Relaxed structures from a DFT study of the Si adatom on Si/Ta-terminated CuAl2-type Ta2Si(101)

They can include metastable forms and reference structures, such as a clean host or a free molecule. Learned potentials proposed many of the starting structures, and made any amorphous part.

The clean face (5 Si and 10 Ta atoms), relaxed in r2SCAN with the first 6 atoms held:
15
Lattice="5.0387 0 0 1.266 4.8771 0 0 0 23" pbc="T T F"
Ta 1.893 2.739 6.5
Si 0.608 0.47 6.838
Ta 4.393 4.673 7.176
Ta 4.393 2.123 8.454
Si 1.874 1.449 8.792
Ta 1.855 4.057 9.129
Ta 4.436 4.682 10.392
Si 3.128 2.418 10.756
Ta 0.61 1.728 11.075
Ta 1.879 4.082 12.374
Si 4.424 3.393 12.677
Ta 3.077 1.125 13.088
Ta 0.637 1.754 14.234
Ta 3.033 3.66 14.762
Si 5.608 4.375 14.832

A slab (20 Si and 40 Ta atoms), relaxed in r2SCAN with the first 24 atoms held:
60
Lattice="10.0775 0 0 2.532 9.7542 0 0 0 23" pbc="T T F"
Ta 1.893 2.739 6.5
Ta 6.932 2.739 6.5
Ta 3.159 7.617 6.5
Ta 8.198 7.617 6.5
Si 0.608 0.47 6.838
Si 5.647 0.47 6.838
Si 1.874 5.347 6.838
Si 6.912 5.347 6.838
Ta 4.393 4.673 7.176
Ta 9.432 4.673 7.176
Ta 5.659 9.55 7.176
Ta 10.698 9.55 7.176
Ta 4.393 2.123 8.454
Ta 9.432 2.123 8.454
Ta 5.659 7 8.454
Ta 10.698 7 8.454
Si 1.874 1.449 8.792
Si 6.913 1.449 8.792
Si 3.14 6.327 8.792
Si 8.178 6.327 8.792
Ta 1.855 4.057 9.129
Ta 6.893 4.057 9.129
Ta 3.12 8.934 9.129
Ta 8.159 8.934 9.129
Ta 4.437 4.683 10.392
Ta 9.476 4.683 10.392
Ta 5.703 9.56 10.392
Ta 10.741 9.56 10.392
Si 3.127 2.419 10.756
Si 8.166 2.419 10.756
Si 4.393 7.296 10.756
Si 9.432 7.296 10.756
Ta 0.61 1.727 11.075
Ta 5.648 1.727 11.075
Ta 1.875 6.604 11.075
Ta 6.914 6.604 11.075
Ta 1.885 4.083 12.377
Ta 6.923 4.083 12.377
Ta 3.151 8.96 12.377
Ta 8.189 8.96 12.377
Si 4.428 3.394 12.678
Si 9.466 3.394 12.678
Si 5.694 8.271 12.678
Si 10.732 8.271 12.678
Ta 3.08 1.126 13.088
Ta 8.119 1.126 13.088
Ta 4.346 6.003 13.088
Ta 9.385 6.003 13.088
Ta 0.639 1.757 14.236
Ta 5.678 1.757 14.236
Ta 1.905 6.634 14.236
Ta 6.944 6.634 14.236
Ta 3.036 3.652 14.765
Ta 8.075 3.652 14.765
Si 5.613 4.377 14.833
Si 10.651 4.377 14.833
Ta 4.302 8.529 14.765
Ta 9.341 8.529 14.765
Si 6.879 9.255 14.833
Si 11.917 9.255 14.833

A slab (21 Si and 40 Ta atoms), relaxed in r2SCAN with the first 24 atoms held:
61
Lattice="10.0775 0 0 2.532 9.7542 0 0 0 23" pbc="T T F"
Ta 1.893 2.739 6.5
Ta 6.932 2.739 6.5
Ta 3.159 7.617 6.5
Ta 8.198 7.617 6.5
Si 0.608 0.47 6.838
Si 5.647 0.47 6.838
Si 1.874 5.347 6.838
Si 6.912 5.347 6.838
Ta 4.393 4.673 7.176
Ta 9.432 4.673 7.176
Ta 5.659 9.55 7.176
Ta 10.698 9.55 7.176
Ta 4.393 2.123 8.454
Ta 9.432 2.123 8.454
Ta 5.659 7 8.454
Ta 10.698 7 8.454
Si 1.874 1.449 8.792
Si 6.913 1.449 8.792
Si 3.14 6.327 8.792
Si 8.178 6.327 8.792
Ta 1.855 4.057 9.129
Ta 6.893 4.057 9.129
Ta 3.12 8.934 9.129
Ta 8.159 8.934 9.129
Ta 4.438 4.697 10.4
Ta 9.472 4.685 10.397
Ta 5.705 9.547 10.366
Ta 10.739 9.563 10.393
Si 3.142 2.432 10.723
Si 8.172 2.417 10.765
Si 4.391 7.298 10.756
Si 9.425 7.305 10.759
Ta 0.619 1.734 11.077
Ta 5.652 1.738 11.07
Ta 1.867 6.605 11.09
Ta 6.91 6.606 11.08
Ta 1.891 4.055 12.374
Ta 6.922 4.071 12.382
Ta 3.152 8.976 12.375
Ta 8.173 8.978 12.388
Si 4.421 3.4 12.694
Si 9.473 3.388 12.697
Si 5.685 8.261 12.688
Si 10.728 8.297 12.674
Ta 3.098 1.094 12.935
Ta 8.092 1.153 13.121
Ta 4.335 6.016 13.085
Ta 9.401 6.009 13.08
Ta 1.893 6.642 14.223
Ta 6.95 6.628 14.237
Ta 0.695 1.741 14.295
Ta 5.562 1.753 14.325
Ta 8.053 3.626 14.774
Ta 3.058 3.681 14.848
Si 5.608 4.401 14.816
Si 10.655 4.379 14.801
Ta 9.354 8.542 14.759
Ta 4.332 8.646 14.811
Si 11.909 9.249 14.802
Si 6.906 9.17 14.92
Si 2.966 1.219 15.579

A slab (21 Si and 40 Ta atoms), relaxed in r2SCAN with the first 24 atoms held:
61
Lattice="10.0775 0 0 2.532 9.7542 0 0 0 23" pbc="T T F"
Ta 1.893 2.739 6.5
Ta 6.932 2.739 6.5
Ta 3.159 7.617 6.5
Ta 8.198 7.617 6.5
Si 0.608 0.47 6.838
Si 5.647 0.47 6.838
Si 1.874 5.347 6.838
Si 6.912 5.347 6.838
Ta 4.393 4.673 7.176
Ta 9.432 4.673 7.176
Ta 5.659 9.55 7.176
Ta 10.698 9.55 7.176
Ta 4.393 2.123 8.454
Ta 9.432 2.123 8.454
Ta 5.659 7 8.454
Ta 10.698 7 8.454
Si 1.874 1.449 8.792
Si 6.913 1.449 8.792
Si 3.14 6.327 8.792
Si 8.178 6.327 8.792
Ta 1.855 4.057 9.129
Ta 6.893 4.057 9.129
Ta 3.12 8.934 9.129
Ta 8.159 8.934 9.129
Ta 4.433 4.693 10.387
Ta 9.477 4.672 10.422
Ta 5.706 9.573 10.38
Ta 10.743 9.553 10.387
Si 4.394 7.31 10.737
Si 9.437 7.286 10.749
Si 3.129 2.431 10.752
Si 8.171 2.411 10.761
Ta 0.613 1.739 11.083
Ta 5.647 1.738 11.077
Ta 1.88 6.59 11.075
Ta 6.907 6.609 11.079
Ta 8.198 8.95 12.349
Ta 1.879 4.071 12.405
Ta 6.941 4.074 12.371
Ta 3.142 8.958 12.369
Si 4.424 3.424 12.679
Si 9.45 3.392 12.742
Si 5.686 8.307 12.651
Si 10.738 8.259 12.675
Ta 4.33 6.054 13.045
Ta 3.062 1.147 13.072
Ta 8.161 1.094 13.082
Ta 9.412 6.011 13.091
Ta 0.648 1.736 14.25
Ta 5.689 1.766 14.216
Ta 1.905 6.623 14.244
Ta 6.986 6.732 14.195
Si 5.597 4.57 14.695
Ta 4.328 8.56 14.751
Ta 9.351 8.583 14.757
Si 11.933 9.23 14.844
Si 6.887 9.303 14.8
Ta 3.113 3.603 14.856
Ta 7.973 3.571 14.866
Si 10.655 4.352 14.85
Si 5.685 3.08 16.431
